Relaxed crystal structures

Ir2P (Fm-3m), relaxed in PBEsol:
{"group": "Fm-3m", "cell": {"a": 5.533}, "sites": [["P", "4a", 0, 0, 0], ["Ir", "8c", 0.25, 0.25, 0.25]]}

CoRhP (F-43m), relaxed in r2SCAN:
{"group": "F-43m", "cell": {"a": 5.327}, "sites": [["P", "4a", 0, 0, 0], ["Rh", "4c", 0.25, 0.25, 0.25], ["Co", "4d", 0.75, 0.75, 0.75]]}

Co2P (Fm-3m), relaxed in PBEsol:
{"group": "Fm-3m", "cell": {"a": 5.095}, "sites": [["P", "4a", 0, 0, 0], ["Co", "8c", 0.25, 0.25, 0.25]]}

RhPdP (F-43m), relaxed in PBEsol:
{"group": "F-43m", "cell": {"a": 5.554}, "sites": [["P", "4a", 0, 0, 0], ["Rh", "4c", 0.25, 0.25, 0.25], ["Pd", "4d", 0.75, 0.75, 0.75]]}
